Relaxed point defects in CdBe2Se3 (Fdd2)

Each is one defect in a periodic cell, named by the atoms that it adds and removes. Nearby atoms may have rearranged, and its site needn't be the most stable one. Unless it was free, the lattice is the bulk crystal's, which may come from another functional.

Al in place of one Be atom (AlBe23Cd12Se36, charge +1), loosely relaxed in r2SCAN:
72
Lattice="0 0 -10.7676 0 11.6879 -5.3838 11.7255 0 -5.3838" pbc="T T T"
Cd 9.72 9.793 -18.901
Se 9.977 7.604 -17.52
Se 5.876 11.368 -17.35
Be 3.911 11.681 -16.158
Cd 7.757 7.658 -16.149
Be 0.005 11.686 -16.141
Be 7.757 11.672 -16.12
Se 8.028 1.922 -14.977
Se 3.696 9.755 -14.974
Se 11.517 9.684 -14.907
Se 11.509 1.77 -14.849
Se 0.213 9.917 -14.842
Se 8.028 9.909 -14.841
Se 7.788 5.528 -14.652
Se 3.942 6.163 -14.656
Cd 5.904 1.827 -13.455
Be 9.769 2.028 -13.532
Be 1.969 5.838 -13.481
Be 5.863 5.84 -13.452
Be 9.762 5.836 -13.481
Be 1.956 9.654 -13.53
Cd 5.815 9.855 -13.455
Be 9.716 9.68 -13.448
Se 2.187 3.93 -12.264
Se 9.989 3.923 -12.277
Se 9.539 7.749 -12.272
Se 1.738 7.757 -12.283
Se 5.653 4.07 -12.154
Se 6.066 7.61 -12.153
Se 9.673 0.307 -12.024
Se 2.06 11.376 -12.021
Se 9.803 11.36 -11.951
Be 3.935 3.86 -10.792
Cd 0.042 4.014 -10.786
Cd 7.851 4.033 -10.776
Cd 3.866 7.651 -10.77
Cd 11.677 7.673 -10.782
Be 0.004 7.768 -10.821
Be 7.794 7.825 -10.8
Al 0.004 11.685 -10.799
Be 7.82 11.681 -10.775
Se 4.141 1.915 -9.589
Se 7.581 9.762 -9.587
Se 7.603 1.773 -9.474
Se 4.122 9.911 -9.469
Se 3.886 5.522 -9.264
Se 11.698 5.54 -9.264
Se 0.028 6.143 -9.274
Se 7.841 6.169 -9.27
Cd 2.003 1.885 -8.13
Be 5.878 1.995 -8.108
Be 1.96 5.839 -8.076
Be 5.866 5.834 -8.087
Be 9.764 5.846 -8.074
Be 5.847 9.688 -8.102
Cd 9.745 1.823 -8.026
Cd 1.972 9.857 -8.029
Se 6.087 3.919 -6.889
Se 5.639 7.756 -6.9
Se 1.745 4.078 -6.758
Se 9.559 4.083 -6.761
Se 2.165 7.6 -6.763
Se 5.856 0.322 -6.583
Be 3.977 0.009 -5.352
Be 0.002 3.917 -5.434
Be 7.824 3.865 -5.413
Cd 3.963 4.024 -5.388
Be 3.907 7.82 -5.42
Se 3.701 1.776 -4.079
Se 0.206 1.997 -4.136
Be 2.014 2.002 -2.684
Se 1.931 0.327 -1.187

Al in place of one Be atom (AlBe23Cd12Se36, charge -1), relaxed in r2SCAN:
72
Lattice="0 0 -10.7676 0 11.6879 -5.3838 11.7255 0 -5.3838" pbc="T T T"
Cd 9.727 9.923 -18.853
Se 9.993 7.688 -17.514
Se 5.901 11.386 -17.376
Cd 7.734 7.71 -16.228
Be 3.941 11.672 -16.156
Be 7.808 11.669 -16.154
Se 7.989 1.882 -15.065
Se 11.536 1.712 -14.962
Se 3.699 9.756 -14.97
Se 11.515 9.758 -14.97
Se 0.22 9.912 -14.852
Se 8.036 9.898 -14.862
Se 7.71 5.584 -14.765
Se 3.976 6.135 -14.636
Be 9.756 1.956 -13.698
Be 9.729 5.878 -13.716
Be 1.966 9.719 -13.497
Be 9.757 9.681 -13.497
Cd 5.834 9.849 -13.48
Cd 5.977 1.954 -13.364
Be 5.9 5.786 -13.388
Be 2.041 5.886 -13.43
Se 9.928 3.934 -12.832
Se 2.267 3.929 -12.265
Se 9.545 7.723 -12.325
Se 1.798 7.81 -12.261
Se 6.078 7.618 -12.153
Se 9.76 0.384 -11.974
Se 5.91 4.111 -11.951
Se 1.99 11.404 -11.977
Se 9.802 11.364 -12.01
Be 4.037 3.86 -10.808
Cd 0.074 4.016 -10.796
Cd 11.653 7.682 -10.802
Be 7.805 7.826 -10.802
Be 0.04 7.873 -10.826
Be 0.029 11.653 -10.776
Be 7.794 11.668 -10.836
Cd 3.905 7.656 -10.731
Al 11.158 3.789 -10.606
Cd 8.558 3.916 -10.36
Se 4.077 1.91 -9.569
Se 7.599 9.781 -9.603
Se 4.119 9.927 -9.466
Se 7.484 1.659 -9.432
Se 0.075 6.207 -9.357
Se 3.863 5.515 -9.248
Se 7.815 6.229 -9.24
Cd 1.926 1.883 -8.074
Cd 9.742 1.878 -8.143
Be 5.8 1.954 -8.104
Be 1.918 5.814 -8.05
Be 5.848 5.847 -8.106
Be 5.848 9.719 -8.123
Cd 1.919 9.83 -8.089
Be 9.756 5.921 -8.034
Se 6.047 3.916 -6.914
Se 5.593 7.78 -6.918
Se 9.561 4.113 -6.755
Se 2.156 7.588 -6.752
Se 1.598 4.078 -6.685
Se 5.796 0.285 -6.592
Be 7.8 3.859 -5.451
Be 3.915 0.015 -5.362
Cd 3.88 4.025 -5.426
Be 3.899 7.816 -5.397
Be 0.034 11.639 -5.444
Se 0.32 1.752 -4.067
Se 3.79 1.793 -4.052
Se 0.046 5.678 -3.75
Be 2.084 1.956 -2.682
Se 1.999 0.271 -1.2

Al in place of one Be atom (AlBe23Cd12Se36, atomic moments summing to 0.5 μB), relaxed in r2SCAN:
72
Lattice="0 0 -10.7676 0 11.6879 -5.3838 11.7255 0 -5.3838" pbc="T T T"
Cd 9.732 9.878 -18.837
Se 9.979 7.624 -17.526
Se 5.784 11.373 -17.345
Be 11.722 7.811 -16.188
Be 3.862 11.678 -16.16
Cd 7.777 7.679 -16.13
Se 8.023 1.954 -15.001
Se 3.708 9.721 -15.016
Se 11.509 9.763 -14.987
Se 11.485 1.762 -14.812
Se 0.242 9.937 -14.791
Se 8.005 9.935 -14.836
Se 3.941 6.147 -14.661
Se 7.792 5.535 -14.647
Cd 5.916 1.823 -13.458
Be 9.71 2.025 -13.507
Be 1.966 5.828 -13.471
Be 9.773 5.844 -13.469
Be 2.039 9.629 -13.516
Be 9.75 9.706 -13.496
Be 5.863 5.839 -13.448
Cd 5.792 9.859 -13.449
Se 2.187 3.919 -12.259
Se 9.993 3.936 -12.264
Se 1.745 7.731 -12.271
Se 9.553 7.771 -12.28
Se 5.65 4.067 -12.145
Se 6.07 7.61 -12.147
Se 9.403 0.365 -12.02
Se 2.36 11.263 -12.026
Se 9.829 11.362 -11.955
Be 3.928 3.838 -10.778
Cd 0.035 3.99 -10.772
Cd 7.855 4.029 -10.772
Cd 3.869 7.655 -10.758
Cd 11.687 7.713 -10.763
Be 7.807 7.841 -10.799
Be 0.007 0.001 -10.737
Be 7.625 0.016 -10.734
Be 4.114 11.645 -10.729
Se 4.1 1.905 -9.556
Se 7.603 9.771 -9.576
Se 7.57 1.795 -9.442
Se 4.156 9.882 -9.42
Se 3.886 5.517 -9.265
Se 11.704 5.563 -9.272
Se 0.027 6.146 -9.28
Se 7.848 6.17 -9.277
Be 5.862 2.007 -8.088
Be 1.953 5.827 -8.072
Be 5.869 5.838 -8.094
Be 9.773 5.862 -8.072
Be 5.865 9.673 -8.074
Cd 1.926 9.868 -8.084
Cd 1.954 1.769 -8.026
Cd 9.768 1.82 -8.05
Se 6.076 3.939 -6.884
Se 5.66 7.738 -6.886
Se 1.74 4.059 -6.762
Se 9.557 4.094 -6.77
Se 2.16 7.603 -6.78
Se 5.949 0.318 -6.581
Al 0.024 0.085 -5.721
Be 7.87 0.003 -5.393
Be 0.013 3.896 -5.404
Be 7.821 3.881 -5.425
Cd 3.945 4 -5.378
Be 3.909 7.8 -5.442
Se 3.711 1.742 -4.08
Se 0.214 1.99 -4.139
Be 1.992 1.992 -2.699
Se 1.907 0.313 -1.19

Al in place of one Be atom (AlBe23Cd12Se36, charge +1), relaxed in HSE06:
72
Lattice="0 0 -10.7676 0 11.6879 -5.3838 11.7255 0 -5.3838" pbc="T T T"
Cd 9.719 9.793 -18.9
Se 9.978 7.596 -17.525
Se 5.875 11.364 -17.345
Cd 7.759 7.655 -16.153
Be 3.912 11.68 -16.154
Be 0.006 11.686 -16.144
Be 7.753 11.671 -16.116
Se 8.03 1.924 -14.98
Se 3.693 9.752 -14.976
Se 11.506 1.766 -14.852
Se 11.513 9.662 -14.894
Se 0.219 9.921 -14.846
Se 8.029 9.911 -14.838
Se 3.941 6.164 -14.655
Se 7.791 5.523 -14.648
Cd 5.903 1.826 -13.456
Be 9.77 2.035 -13.538
Be 1.971 5.835 -13.482
Be 5.863 5.84 -13.454
Be 9.764 5.839 -13.481
Be 1.956 9.647 -13.533
Cd 5.816 9.855 -13.454
Be 9.711 9.68 -13.44
Se 2.191 3.93 -12.265
Se 9.989 3.927 -12.281
Se 9.534 7.749 -12.271
Se 1.737 7.752 -12.286
Se 5.647 4.077 -12.152
Se 6.072 7.603 -12.153
Se 9.656 0.313 -12.038
Se 2.08 11.374 -12.032
Se 9.8 11.359 -11.945
Be 3.934 3.862 -10.79
Cd 0.039 4.018 -10.788
Cd 7.849 4.036 -10.778
Cd 3.87 7.649 -10.772
Cd 11.68 7.668 -10.784
Be 0.003 7.759 -10.826
Be 7.793 7.822 -10.797
Al 0.003 11.684 -10.797
Be 7.819 11.682 -10.771
Se 4.147 1.916 -9.593
Se 7.575 9.761 -9.591
Se 7.594 1.77 -9.475
Se 4.13 9.914 -9.466
Se 3.89 5.521 -9.261
Se 11.701 5.542 -9.263
Se 0.03 6.145 -9.271
Se 7.842 6.166 -9.269
Cd 2.002 1.886 -8.134
Be 5.877 1.995 -8.105
Be 1.962 5.839 -8.077
Be 5.868 5.837 -8.086
Be 9.764 5.843 -8.076
Be 5.85 9.688 -8.099
Cd 9.74 1.822 -8.028
Cd 1.976 9.858 -8.027
Se 6.089 3.922 -6.893
Se 5.636 7.757 -6.9
Se 1.741 4.084 -6.759
Se 9.55 4.088 -6.761
Se 2.171 7.593 -6.762
Se 5.859 0.324 -6.582
Be 0 3.925 -5.436
Be 7.82 3.866 -5.412
Cd 3.959 4.03 -5.391
Be 3.908 7.817 -5.419
Be 3.984 0.011 -5.347
Se 3.696 1.773 -4.078
Se 0.208 2.017 -4.126
Be 2.016 2.002 -2.678
Se 1.935 0.328 -1.183

Al in place of one Be atom (AlBe23Cd12Se36, atomic moments summing to 0.5 μB), relaxed in HSE06:
72
Lattice="0 0 -10.7676 0 11.6879 -5.3838 11.7255 0 -5.3838" pbc="T T T"
Cd 9.733 9.878 -18.838
Se 9.984 7.617 -17.532
Se 5.784 11.367 -17.34
Be 11.721 7.799 -16.191
Be 3.861 11.676 -16.16
Cd 7.78 7.675 -16.136
Se 8.021 1.954 -15.003
Se 3.708 9.72 -15.015
Se 11.504 9.736 -14.974
Se 11.481 1.753 -14.807
Se 0.246 9.942 -14.787
Se 8.01 9.939 -14.84
Se 3.94 6.145 -14.661
Se 7.795 5.527 -14.646
Cd 5.91 1.822 -13.459
Be 9.704 2.029 -13.511
Be 1.967 5.827 -13.471
Be 5.863 5.837 -13.452
Be 9.773 5.847 -13.469
Be 2.042 9.629 -13.515
Be 9.744 9.701 -13.49
Cd 5.799 9.856 -13.451
Se 2.184 3.918 -12.262
Se 9.988 3.94 -12.268
Se 1.743 7.731 -12.272
Se 9.55 7.769 -12.276
Se 5.641 4.073 -12.146
Se 6.077 7.602 -12.148
Se 9.399 0.369 -12.029
Se 2.356 11.268 -12.031
Se 9.828 11.359 -11.953
Be 3.923 3.836 -10.779
Cd 0.03 3.99 -10.773
Cd 7.849 4.033 -10.774
Cd 3.874 7.648 -10.763
Cd 11.69 7.711 -10.765
Be 7.806 7.839 -10.796
Be 0.007 -0.001 -10.736
Be 7.628 0.018 -10.74
Be 4.111 11.646 -10.737
Se 4.106 1.904 -9.563
Se 7.602 9.771 -9.578
Se 7.562 1.79 -9.444
Se 4.163 9.886 -9.427
Se 3.889 5.509 -9.261
Se 11.708 5.555 -9.269
Se 0.027 6.143 -9.277
Se 7.849 6.17 -9.275
Cd 9.764 1.817 -8.06
Be 5.861 2.006 -8.087
Be 1.954 5.825 -8.074
Be 5.87 5.838 -8.092
Be 9.774 5.858 -8.076
Be 5.865 9.67 -8.075
Cd 1.931 9.866 -8.084
Cd 1.961 1.774 -8.04
Se 6.074 3.939 -6.886
Se 5.654 7.738 -6.886
Se 1.733 4.063 -6.764
Se 9.55 4.095 -6.774
Se 2.165 7.595 -6.781
Se 5.95 0.317 -6.582
Al 0.019 0.068 -5.713
Be 7.868 0.002 -5.395
Be 0.009 3.897 -5.409
Be 7.819 3.878 -5.428
Cd 3.94 4 -5.381
Be 3.907 7.799 -5.438
Se 3.706 1.736 -4.084
Se 0.216 2 -4.139
Be 1.994 1.99 -2.7
Se 1.906 0.314 -1.19

Al in place of one Be atom (AlBe23Cd12Se36, charge -1), relaxed in HSE06:
72
Lattice="0 0 -10.7676 0 11.6879 -5.3838 11.7255 0 -5.3838" pbc="T T T"
Cd 9.764 9.91 -18.842
Se 9.978 7.647 -17.537
Se 5.792 11.398 -17.321
Cd 7.795 7.686 -16.11
Se 3.742 9.682 -15.096
Se 11.521 9.84 -15.075
Se 7.997 1.971 -15.01
Se 11.436 1.81 -14.937
Se 0.292 9.986 -14.766
Se 7.998 9.959 -14.839
Se 3.94 6.13 -14.68
Se 7.786 5.533 -14.625
Be 9.712 2.036 -13.557
Be 9.779 9.733 -13.557
Cd 5.864 1.827 -13.487
Be 1.969 5.802 -13.476
Be 9.787 5.86 -13.463
Be 2.141 9.539 -13.547
Be 5.844 5.83 -13.44
Cd 5.755 9.874 -13.443
Se 2.212 3.918 -12.259
Se 10.009 3.947 -12.279
Se 1.746 7.671 -12.286
Se 9.568 7.795 -12.297
Se 6.079 7.609 -12.156
Se 5.623 4.059 -12.128
Se 2.612 11.007 -12.067
Se 9.41 0.393 -12.047
Se 9.842 11.349 -11.971
Be 0.023 0.022 -10.766
Be 7.644 0.036 -10.752
Cd 7.862 4.029 -10.8
Cd 0.036 4.062 -10.825
Cd 3.871 7.683 -10.764
Cd 11.707 7.772 -10.765
Be 0 7.857 -10.82
Be 7.816 7.859 -10.813
Be 3.85 0.019 -10.748
Be 3.913 3.795 -10.721
Be 4.194 11.568 -10.747
Se 7.625 9.78 -9.572
Se 7.534 1.805 -9.45
Se 3.964 1.889 -9.455
Se 4.221 9.867 -9.362
Se 3.89 5.524 -9.263
Se 11.698 5.611 -9.272
Se 0.023 6.186 -9.289
Se 7.851 6.18 -9.303
Cd 1.907 9.898 -8.154
Be 5.803 2.002 -8.11
Be 5.87 5.836 -8.106
Be 1.947 5.85 -8.076
Be 9.761 5.895 -8.087
Cd 9.708 1.85 -8.008
Be 5.904 9.673 -8.026
Cd 1.611 1.618 -7.746
Se 6.062 3.939 -6.897
Se 5.688 7.72 -6.885
Se 1.722 4.109 -6.77
Se 9.515 4.154 -6.769
Se 2.164 7.63 -6.813
Se 6.012 0.33 -6.582
Al 0.126 0.368 -5.855
Be 3.923 7.78 -5.483
Be 7.9 0.01 -5.402
Be 0.024 3.939 -5.384
Be 7.794 3.901 -5.426
Cd 3.918 3.973 -5.402
Se 3.669 1.699 -4.124
Se 0.168 2.107 -4.012
Be 1.982 2.005 -2.688
Se 1.918 0.314 -1.206
